Relaxed surfaces of ZrCu4Ag (F-43m)

Miller indices refer to the conventional cell with roughly a = 6.9 Å. A slab's termination, or an adsorbate's site, needn't be the most stable one. Unless it was free, the lattice is the bulk crystal's, which may come from another functional.

A (100) slab (6 Ag, 24 Cu and 6 Zr atoms), relaxed in RPBE:
36
Lattice="7.081 0 0 0 7.081 0 0 0 25.6215" pbc="T T F"
Ag 5.311 1.77 7.698
Cu 2.683 0.963 8.371
Cu 0.858 2.578 8.371
Cu 6.117 4.398 8.373
Cu 4.505 6.223 8.373
Zr 3.51 3.567 9.356
Zr 0.03 7.055 9.356
Cu 0.895 4.437 10.055
Cu 2.646 6.184 10.055
Cu 4.408 0.863 10.17
Cu 6.214 2.678 10.17
Ag 1.77 1.77 11.093
Ag 5.311 5.311 11.092
Cu 6.212 0.878 11.916
Cu 4.41 2.663 11.916
Cu 2.651 4.422 11.906
Cu 0.889 6.199 11.906
Zr 3.548 0 12.811
Zr 7.074 3.54 12.811
Cu 0.889 0.882 13.716
Cu 2.651 2.659 13.716
Cu 4.41 4.418 13.705
Cu 6.212 6.203 13.705
Ag 5.311 1.77 14.529
Ag 1.77 5.311 14.529
Cu 6.214 4.403 15.451
Cu 4.408 6.218 15.451
Cu 2.646 0.897 15.566
Cu 0.895 2.644 15.566
Zr 0.03 0.026 16.266
Zr 3.51 3.514 16.266
Cu 4.505 0.858 17.249
Cu 6.117 2.683 17.249
Cu 0.858 4.503 17.25
Cu 2.683 6.118 17.25
Ag 5.311 5.311 17.923

A (100) slab with Cl added as an adsorbate (6 Ag, 1 Cl, 24 Cu and 6 Zr atoms), relaxed in RPBE with the first 19 atoms held:
37
Lattice="7.081 0 0 0 7.081 0 0 0 25.6215" pbc="T T F"
Ag 5.311 1.77 6.448
Cu 2.683 0.963 7.121
Cu 0.858 2.578 7.121
Cu 6.117 4.398 7.123
Cu 4.505 6.223 7.123
Zr 3.51 3.567 8.106
Zr 0.03 7.055 8.106
Cu 0.895 4.437 8.805
Cu 2.646 6.184 8.805
Cu 4.408 0.863 8.92
Cu 6.214 2.678 8.92
Ag 1.77 1.77 9.843
Ag 5.311 5.311 9.842
Cu 6.212 0.878 10.666
Cu 4.41 2.663 10.666
Cu 2.651 4.422 10.656
Cu 0.889 6.199 10.656
Zr 3.548 0 11.561
Zr 7.074 3.54 11.561
Cu 0.885 0.877 12.451
Cu 2.652 2.661 12.452
Cu 4.414 4.424 12.46
Cu 6.216 6.209 12.468
Ag 5.33 1.76 13.287
Ag 1.76 5.33 13.288
Cu 6.23 4.438 14.215
Cu 4.441 6.239 14.213
Cu 2.614 0.871 14.274
Cu 0.865 2.617 14.268
Zr 3.501 3.508 14.986
Zr 0.064 0.068 15.213
Cu 4.399 0.923 15.961
Cu 6.075 2.712 15.969
Cu 0.918 4.403 15.96
Cu 2.711 6.075 15.968
Ag 5.235 5.239 16.684
Cl 0.148 0.181 17.68

A (100) slab with Cl added as an adsorbate (6 Ag, 1 Cl, 24 Cu and 6 Zr atoms), relaxed in RPBE with the first 19 atoms held:
37
Lattice="7.081 0 0 0 7.081 0 0 0 25.6215" pbc="T T F"
Ag 5.311 1.77 6.448
Cu 2.683 0.963 7.121
Cu 0.858 2.578 7.121
Cu 6.117 4.398 7.123
Cu 4.505 6.223 7.123
Zr 3.51 3.567 8.106
Zr 0.03 7.055 8.106
Cu 0.895 4.437 8.805
Cu 2.646 6.184 8.805
Cu 4.408 0.863 8.92
Cu 6.214 2.678 8.92
Ag 1.77 1.77 9.843
Ag 5.311 5.311 9.842
Cu 6.212 0.878 10.666
Cu 4.41 2.663 10.666
Cu 2.651 4.422 10.656
Cu 0.889 6.199 10.656
Zr 3.548 0 11.561
Zr 7.074 3.54 11.561
Cu 0.898 0.877 12.461
Cu 2.643 2.664 12.461
Cu 4.401 4.435 12.461
Cu 6.22 6.186 12.461
Ag 5.311 1.77 13.334
Ag 1.77 5.311 13.258
Cu 6.184 4.364 14.227
Cu 4.437 6.257 14.227
Cu 2.667 0.916 14.324
Cu 0.874 2.624 14.324
Zr 3.469 3.555 14.973
Zr 0.072 7.067 14.973
Cu 0.868 4.51 15.971
Cu 2.672 6.111 15.971
Cu 4.442 0.849 16.081
Cu 6.179 2.691 16.081
Ag 5.311 5.311 16.676
Cl 5.311 1.77 18.012

A (100) slab with OH added as an adsorbate (6 Ag, 24 Cu, 1 H, 1 O and 6 Zr atoms), relaxed in RPBE with the first 19 atoms held:
38
Lattice="7.081 0 0 0 7.081 0 0 0 25.6215" pbc="T T F"
Ag 5.311 1.77 6.448
Cu 2.683 0.963 7.121
Cu 0.858 2.578 7.121
Cu 6.117 4.398 7.123
Cu 4.505 6.223 7.123
Zr 3.51 3.567 8.106
Zr 0.03 7.055 8.106
Cu 0.895 4.437 8.805
Cu 2.646 6.184 8.805
Cu 4.408 0.863 8.92
Cu 6.214 2.678 8.92
Ag 1.77 1.77 9.843
Ag 5.311 5.311 9.842
Cu 6.212 0.878 10.666
Cu 4.41 2.663 10.666
Cu 2.651 4.422 10.656
Cu 0.889 6.199 10.656
Zr 3.548 0 11.561
Zr 7.074 3.54 11.561
Cu 0.883 0.873 12.45
Cu 2.649 2.659 12.447
Cu 4.414 4.422 12.461
Cu 6.213 6.209 12.457
Ag 5.331 1.758 13.283
Ag 1.757 5.333 13.296
Cu 6.236 4.452 14.21
Cu 4.444 6.239 14.209
Cu 2.617 0.867 14.266
Cu 0.86 2.614 14.262
Zr 3.491 3.493 14.979
Zr 0.09 0.099 15.31
Cu 4.399 0.903 15.968
Cu 6.046 2.72 15.95
Cu 0.907 4.381 15.967
Cu 2.715 6.048 15.962
Ag 5.213 5.218 16.681
O 0.372 0.269 17.255
H 0.774 0.872 17.895
